Relaxed structures from a DFT study of the etch step (*Si)2(*SiF)Si• + CH3Cl(g) → (*Si)2(*SiF)SiCl + CH3(g) (the dangling bond taking Cl from CH3Cl) on Si(100)-(2×1), with one F on each dimer atom

They can include metastable forms, forms that only their symmetry keeps from distorting, and reference structures, such as a clean host or a free molecule. Many lattices were held, and may come from another functional. Learned potentials proposed many of the starting structures, and made any amorphous part.

A slab (1 C, 1 Cl, 7 F, 19 H and 56 Si atoms, net moment 1 μB), relaxed in r2SCAN+rVV10 with the first 32 atoms held:
84
Lattice="10.8715 0 0 0 10.8715 0 0 0 27.5" pbc="T T F"
H 0.806 0.806 6.004
H 6.24 0.804 6
H 1.912 1.912 6.004
H 7.35 1.914 6
H 3.523 3.523 6.004
H 8.957 3.522 6
H 4.63 4.63 6.004
H 10.068 4.632 6
H 0.804 6.24 6
H 6.241 6.241 6.004
H 1.914 7.35 6
H 7.348 7.348 6.004
H 3.522 8.957 6
H 8.959 8.959 6.004
H 4.632 10.068 6
H 10.066 10.066 6.004
Si 0 0 6.927
Si 5.436 0 6.927
Si 2.718 2.718 6.927
Si 8.154 2.718 6.927
Si 0 5.436 6.927
Si 5.436 5.436 6.927
Si 2.718 8.154 6.927
Si 8.154 8.154 6.927
Si 4.077 1.359 8.286
Si 9.513 1.359 8.286
Si 1.359 4.077 8.286
Si 6.795 4.077 8.286
Si 4.077 6.795 8.286
Si 9.513 6.795 8.286
Si 1.359 9.513 8.286
Si 6.795 9.513 8.286
Si 8.133 0.018 9.643
Si 5.447 2.705 9.645
Si 10.854 2.739 9.642
Si 8.18 5.416 9.637
Si 2.697 5.454 9.646
Si 0.02 8.13 9.643
Si 5.422 8.17 9.642
Si 2.739 10.847 9.635
Si 1.363 1.355 10.917
Si 4.068 4.079 10.943
Si 6.807 6.795 10.925
Si 9.51 9.505 10.929
Si 6.792 1.365 11.061
Si 9.523 4.09 11.068
Si 1.354 6.789 11.074
Si 4.072 9.506 11.061
Si 5.436 5.448 12.249
Si 0.002 10.87 12.237
Si 2.702 2.715 12.261
Si 8.164 8.143 12.267
Si 5.426 0.002 12.442
Si 8.154 2.734 12.441
Si 0.002 5.441 12.489
Si 2.711 8.149 12.459
Si 9.569 1.316 13.689
Si 4.018 1.412 13.716
Si 1.413 4.01 13.75
Si 6.743 4.145 13.712
Si 4.127 6.738 13.722
Si 6.837 9.461 13.703
Si 1.297 9.57 13.719
Si 9.466 6.861 13.774
Si 2.216 0.496 14.917
Si 0.493 2.189 14.933
Si 4.945 3.216 14.905
Si 3.255 4.904 14.881
Si 7.632 5.95 14.929
Si 5.927 7.665 14.918
Si 10.341 8.718 14.933
Si 8.628 10.407 14.885
F 2.604 0.103 16.425
F 5.364 2.804 16.399
F 5.55 8.056 16.431
F 8.243 10.805 16.393
F 0.068 2.449 16.46
F 7.956 5.56 16.458
F 10.67 8.507 16.494
Cl 0.426 5.544 16.603
C 10.465 5.753 18.179
H 9.989 6.729 18.172
H 9.734 4.955 18.271
H 0.353 5.69 18.953

A slab (1 C, 1 Cl, 7 F, 19 H and 56 Si atoms, net moment 1 μB), relaxed in r2SCAN+rVV10 with the first 32 atoms held:
84
Lattice="10.8715 0 0 0 10.8715 0 0 0 27.5" pbc="T T F"
H 0.806 0.806 6.004
H 6.24 0.804 6
H 1.912 1.912 6.004
H 7.35 1.914 6
H 3.523 3.523 6.004
H 8.957 3.522 6
H 4.63 4.63 6.004
H 10.068 4.632 6
H 0.804 6.24 6
H 6.241 6.241 6.004
H 1.914 7.35 6
H 7.348 7.348 6.004
H 3.522 8.957 6
H 8.959 8.959 6.004
H 4.632 10.068 6
H 10.066 10.066 6.004
Si 0 0 6.927
Si 5.436 0 6.927
Si 2.718 2.718 6.927
Si 8.154 2.718 6.927
Si 0 5.436 6.927
Si 5.436 5.436 6.927
Si 2.718 8.154 6.927
Si 8.154 8.154 6.927
Si 4.077 1.359 8.286
Si 9.513 1.359 8.286
Si 1.359 4.077 8.286
Si 6.795 4.077 8.286
Si 4.077 6.795 8.286
Si 9.513 6.795 8.286
Si 1.359 9.513 8.286
Si 6.795 9.513 8.286
Si 8.134 0.019 9.642
Si 5.456 2.697 9.64
Si 10.851 2.738 9.641
Si 8.176 5.415 9.64
Si 2.697 5.456 9.641
Si 0.019 8.134 9.641
Si 5.417 8.174 9.641
Si 2.739 10.85 9.64
Si 1.359 1.356 10.922
Si 4.076 4.076 10.924
Si 6.8 6.796 10.924
Si 9.512 9.511 10.929
Si 6.795 1.359 11.067
Si 9.514 4.078 11.068
Si 1.358 6.795 11.067
Si 4.078 9.513 11.067
Si 2.716 2.714 12.246
Si 5.439 5.437 12.242
Si 0.001 0 12.251
Si 8.156 8.151 12.258
Si 5.435 0.002 12.459
Si 8.153 2.719 12.457
Si 0.001 5.437 12.461
Si 2.718 8.153 12.457
Si 9.57 1.305 13.72
Si 4.018 1.418 13.722
Si 1.42 4.018 13.716
Si 6.736 4.136 13.717
Si 4.138 6.735 13.712
Si 9.46 6.85 13.733
Si 6.849 9.456 13.723
Si 1.305 9.57 13.722
Si 2.214 0.504 14.925
Si 0.504 2.217 14.923
Si 4.927 3.229 14.92
Si 3.219 4.94 14.921
Si 7.645 5.939 14.924
Si 5.934 7.65 14.925
Si 10.37 8.664 14.925
Si 8.656 10.371 14.921
F 2.603 0.115 16.432
F 0.108 2.602 16.43
F 5.315 2.842 16.427
F 8.022 5.542 16.433
F 5.545 8.039 16.431
F 10.754 8.298 16.439
F 8.27 10.758 16.43
Cl 2.709 5.447 16.845
H 10.208 4.662 17.927
H 10.204 6.475 18.392
C 10.583 5.473 18.532
H 0.461 5.28 19.287

A slab (1 C, 1 Cl, 7 F, 19 H and 56 Si atoms, net moment 1 μB), relaxed in r2SCAN+rVV10 with the first 32 atoms held:
84
Lattice="10.8715 0 0 0 10.8715 0 0 0 27.5" pbc="T T F"
H 0.806 0.806 6.004
H 6.24 0.804 6
H 1.912 1.912 6.004
H 7.35 1.914 6
H 3.523 3.523 6.004
H 8.957 3.522 6
H 4.63 4.63 6.004
H 10.068 4.632 6
H 0.804 6.24 6
H 6.241 6.241 6.004
H 1.914 7.35 6
H 7.348 7.348 6.004
H 3.522 8.957 6
H 8.959 8.959 6.004
H 4.632 10.068 6
H 10.066 10.066 6.004
Si 0 0 6.927
Si 5.436 0 6.927
Si 2.718 2.718 6.927
Si 8.154 2.718 6.927
Si 0 5.436 6.927
Si 5.436 5.436 6.927
Si 2.718 8.154 6.927
Si 8.154 8.154 6.927
Si 4.077 1.359 8.286
Si 9.513 1.359 8.286
Si 1.359 4.077 8.286
Si 6.795 4.077 8.286
Si 4.077 6.795 8.286
Si 9.513 6.795 8.286
Si 1.359 9.513 8.286
Si 6.795 9.513 8.286
Si 8.13 0.024 9.641
Si 5.448 2.706 9.646
Si 10.853 2.735 9.64
Si 8.178 5.414 9.638
Si 2.7 5.454 9.643
Si 0.021 8.133 9.641
Si 5.418 8.173 9.64
Si 2.739 10.847 9.638
Si 1.361 1.354 10.921
Si 4.072 4.082 10.944
Si 6.8 6.793 10.919
Si 9.512 9.514 10.92
Si 6.789 1.365 11.066
Si 9.513 4.074 11.067
Si 1.36 6.794 11.067
Si 4.078 9.511 11.067
Si 10.867 0.003 12.243
Si 8.153 8.156 12.239
Si 2.703 2.719 12.258
Si 5.436 5.452 12.259
Si 5.427 0.009 12.458
Si 8.146 2.726 12.46
Si 0.002 5.433 12.458
Si 2.719 8.152 12.46
Si 9.564 1.306 13.715
Si 4.011 1.424 13.728
Si 1.415 4.027 13.733
Si 6.731 4.143 13.727
Si 4.129 6.74 13.737
Si 9.451 6.85 13.709
Si 6.85 9.46 13.705
Si 1.298 9.571 13.712
Si 2.202 0.506 14.917
Si 0.492 2.219 14.923
Si 4.914 3.241 14.925
Si 3.222 4.933 14.912
Si 7.65 5.946 14.921
Si 5.946 7.662 14.918
Si 10.359 8.659 14.902
Si 8.652 10.37 14.909
F 2.581 0.099 16.43
F 0.099 2.584 16.437
F 5.324 2.827 16.421
F 8.049 5.57 16.43
F 5.604 8.09 16.431
F 10.746 8.269 16.416
F 8.265 10.749 16.42
H 2.782 8.249 16.572
C 2.82 8.019 17.636
Cl 3.123 6.264 17.814
H 1.866 8.244 18.105
H 3.642 8.55 18.106

A slab (1 C, 1 Cl, 7 F, 19 H and 56 Si atoms, net moment 1 μB), relaxed in r2SCAN+rVV10 with the first 32 atoms held:
84
Lattice="10.8715 0 0 0 10.8715 0 0 0 27.5" pbc="T T F"
H 0.806 0.806 6.004
H 6.24 0.804 6
H 1.912 1.912 6.004
H 7.35 1.914 6
H 3.523 3.523 6.004
H 8.957 3.522 6
H 4.63 4.63 6.004
H 10.068 4.632 6
H 0.804 6.24 6
H 6.241 6.241 6.004
H 1.914 7.35 6
H 7.348 7.348 6.004
H 3.522 8.957 6
H 8.959 8.959 6.004
H 4.632 10.068 6
H 10.066 10.066 6.004
Si 0 0 6.927
Si 5.436 0 6.927
Si 2.718 2.718 6.927
Si 8.154 2.718 6.927
Si 0 5.436 6.927
Si 5.436 5.436 6.927
Si 2.718 8.154 6.927
Si 8.154 8.154 6.927
Si 4.077 1.359 8.286
Si 9.513 1.359 8.286
Si 1.359 4.077 8.286
Si 6.795 4.077 8.286
Si 4.077 6.795 8.286
Si 9.513 6.795 8.286
Si 1.359 9.513 8.286
Si 6.795 9.513 8.286
Si 8.131 0.023 9.642
Si 5.447 2.705 9.644
Si 10.854 2.734 9.641
Si 8.18 5.415 9.636
Si 2.699 5.455 9.644
Si 0.018 8.135 9.643
Si 5.417 8.173 9.639
Si 2.738 10.847 9.638
Si 1.36 1.351 10.924
Si 4.072 4.08 10.941
Si 6.802 6.795 10.916
Si 9.51 9.516 10.927
Si 6.788 1.363 11.065
Si 9.518 4.079 11.064
Si 1.359 6.796 11.068
Si 4.071 9.507 11.066
Si 5.44 5.449 12.248
Si 8.146 8.16 12.244
Si 2.703 2.72 12.258
Si 0.001 10.87 12.253
Si 8.15 2.73 12.448
Si 5.42 0.003 12.451
Si 0.002 5.439 12.461
Si 2.713 8.151 12.467
Si 9.563 1.315 13.707
Si 4.008 1.416 13.72
Si 1.418 4.031 13.733
Si 6.738 4.144 13.715
Si 4.13 6.729 13.721
Si 9.452 6.861 13.713
Si 6.833 9.459 13.711
Si 1.296 9.566 13.736
Si 2.204 0.507 14.926
Si 0.493 2.22 14.917
Si 4.928 3.227 14.903
Si 3.244 4.915 14.897
Si 7.649 5.949 14.914
Si 5.927 7.654 14.922
Si 10.33 8.685 14.911
Si 8.631 10.391 14.895
F 2.584 0.128 16.44
F 0.105 2.603 16.435
F 5.351 2.81 16.396
F 8.073 5.566 16.42
F 5.538 8.037 16.434
F 8.253 10.773 16.408
F 10.618 8.341 16.457
H 10.848 5.872 16.956
Cl 2.216 6.602 17.237
H 1.011 4.62 17.72
C 0.751 5.675 17.693
H 0.436 6.028 18.672

A slab (1 C, 1 Cl, 7 F, 19 H and 56 Si atoms, net moment 1 μB), relaxed in r2SCAN+rVV10 with the first 32 atoms held:
84
Lattice="10.8715 0 0 0 10.8715 0 0 0 27.5" pbc="T T F"
H 0.806 0.806 6.004
H 6.24 0.804 6
H 1.912 1.912 6.004
H 7.35 1.914 6
H 3.523 3.523 6.004
H 8.957 3.522 6
H 4.63 4.63 6.004
H 10.068 4.632 6
H 0.804 6.24 6
H 6.241 6.241 6.004
H 1.914 7.35 6
H 7.348 7.348 6.004
H 3.522 8.957 6
H 8.959 8.959 6.004
H 4.632 10.068 6
H 10.066 10.066 6.004
Si 0 0 6.927
Si 5.436 0 6.927
Si 2.718 2.718 6.927
Si 8.154 2.718 6.927
Si 0 5.436 6.927
Si 5.436 5.436 6.927
Si 2.718 8.154 6.927
Si 8.154 8.154 6.927
Si 4.077 1.359 8.286
Si 9.513 1.359 8.286
Si 1.359 4.077 8.286
Si 6.795 4.077 8.286
Si 4.077 6.795 8.286
Si 9.513 6.795 8.286
Si 1.359 9.513 8.286
Si 6.795 9.513 8.286
Si 8.133 0.019 9.642
Si 5.449 2.704 9.643
Si 10.853 2.739 9.641
Si 8.179 5.416 9.638
Si 2.696 5.455 9.644
Si 0.019 8.131 9.643
Si 5.42 8.171 9.642
Si 2.739 10.847 9.635
Si 1.359 1.352 10.916
Si 4.068 4.077 10.937
Si 6.806 6.796 10.924
Si 9.509 9.506 10.93
Si 6.792 1.364 11.061
Si 9.521 4.089 11.068
Si 1.353 6.79 11.072
Si 4.071 9.507 11.062
Si 5.436 5.446 12.245
Si 0 10.87 12.241
Si 2.701 2.713 12.253
Si 8.161 8.145 12.267
Si 5.426 0.002 12.443
Si 8.153 2.733 12.442
Si 0.001 5.44 12.485
Si 2.709 8.15 12.458
Si 9.568 1.318 13.693
Si 4.014 1.412 13.712
Si 1.416 4.01 13.741
Si 6.741 4.145 13.709
Si 4.128 6.738 13.718
Si 6.835 9.462 13.707
Si 1.295 9.569 13.723
Si 9.466 6.861 13.769
Si 2.214 0.499 14.917
Si 0.495 2.195 14.93
Si 4.941 3.218 14.9
Si 3.256 4.905 14.874
Si 7.634 5.95 14.924
Si 5.925 7.662 14.918
Si 10.339 8.715 14.936
Si 8.628 10.406 14.888
F 2.603 0.112 16.427
F 5.356 2.808 16.396
F 5.545 8.043 16.433
F 8.245 10.802 16.397
F 0.075 2.468 16.458
F 7.966 5.559 16.451
F 10.66 8.495 16.496
Cl 0.503 5.556 16.602
C 10.468 5.623 18.149
H 9.88 6.536 18.149
H 9.837 4.74 18.193
H 0.331 5.627 18.95

A slab (1 C, 1 Cl, 7 F, 19 H and 56 Si atoms, net moment 1 μB), relaxed in r2SCAN+rVV10 with the first 32 atoms held:
84
Lattice="10.8715 0 0 0 10.8715 0 0 0 27.5" pbc="T T F"
H 0.806 0.806 6.004
H 6.24 0.804 6
H 1.912 1.912 6.004
H 7.35 1.914 6
H 3.523 3.523 6.004
H 8.957 3.522 6
H 4.63 4.63 6.004
H 10.068 4.632 6
H 0.804 6.24 6
H 6.241 6.241 6.004
H 1.914 7.35 6
H 7.348 7.348 6.004
H 3.522 8.957 6
H 8.959 8.959 6.004
H 4.632 10.068 6
H 10.066 10.066 6.004
Si 0 0 6.927
Si 5.436 0 6.927
Si 2.718 2.718 6.927
Si 8.154 2.718 6.927
Si 0 5.436 6.927
Si 5.436 5.436 6.927
Si 2.718 8.154 6.927
Si 8.154 8.154 6.927
Si 4.077 1.359 8.286
Si 9.513 1.359 8.286
Si 1.359 4.077 8.286
Si 6.795 4.077 8.286
Si 4.077 6.795 8.286
Si 9.513 6.795 8.286
Si 1.359 9.513 8.286
Si 6.795 9.513 8.286
Si 8.132 0.022 9.643
Si 5.45 2.702 9.643
Si 10.854 2.735 9.641
Si 8.181 5.415 9.635
Si 2.699 5.455 9.643
Si 0.018 8.136 9.643
Si 5.416 8.173 9.639
Si 2.739 10.847 9.639
Si 1.358 1.351 10.923
Si 4.074 4.079 10.936
Si 6.804 6.796 10.913
Si 9.511 9.515 10.93
Si 6.789 1.361 11.067
Si 9.517 4.078 11.065
Si 1.359 6.797 11.067
Si 4.073 9.508 11.067
Si 5.444 5.447 12.241
Si 8.145 8.158 12.248
Si 2.707 2.717 12.254
Si 0.002 10.869 12.256
Si 5.423 0.002 12.454
Si 8.151 2.726 12.451
Si 0.002 5.44 12.459
Si 2.714 8.151 12.466
Si 9.564 1.312 13.713
Si 4.008 1.414 13.721
Si 1.417 4.027 13.727
Si 6.74 4.143 13.714
Si 4.136 6.726 13.712
Si 9.452 6.858 13.716
Si 6.834 9.457 13.718
Si 1.299 9.565 13.739
Si 2.205 0.506 14.931
Si 0.495 2.221 14.922
Si 4.928 3.227 14.9
Si 3.247 4.914 14.881
Si 7.65 5.946 14.919
Si 5.926 7.649 14.925
Si 10.336 8.678 14.915
Si 8.635 10.386 14.904
F 2.59 0.126 16.443
F 0.107 2.618 16.435
F 5.34 2.82 16.399
F 8.069 5.56 16.425
F 5.524 8.025 16.436
F 8.258 10.765 16.418
F 10.635 8.322 16.456
H 0.295 5.587 16.695
Cl 2.334 6.684 17.211
C 0.853 5.759 17.614
H 1.154 4.817 18.064
H 0.269 6.364 18.301
